Relaxed surfaces of Rh3GaMg3 (I4mm)

Miller indices refer to the conventional cell with roughly a = 3.1 Å, c = 22.3 Å. A slab's termination, or an adsorbate's site, needn't be the most stable one. Unless it was free, the lattice is the bulk crystal's, which may come from another functional.

A (001) slab (1 Ga, 3 Mg and 3 Rh atoms), relaxed in r2SCAN with the first 3 atoms held:
7
Lattice="3.0706 0 0 0 3.0706 0 0 0 23.4026" pbc="T T F"
Mg 0 0 10.201
Rh 1.535 1.535 11.834
Ga 0 0 13.233
Mg 0 0 7.179
Rh 1.535 1.535 8.604
Rh 1.535 1.535 14.707
Mg 0 0 16.187
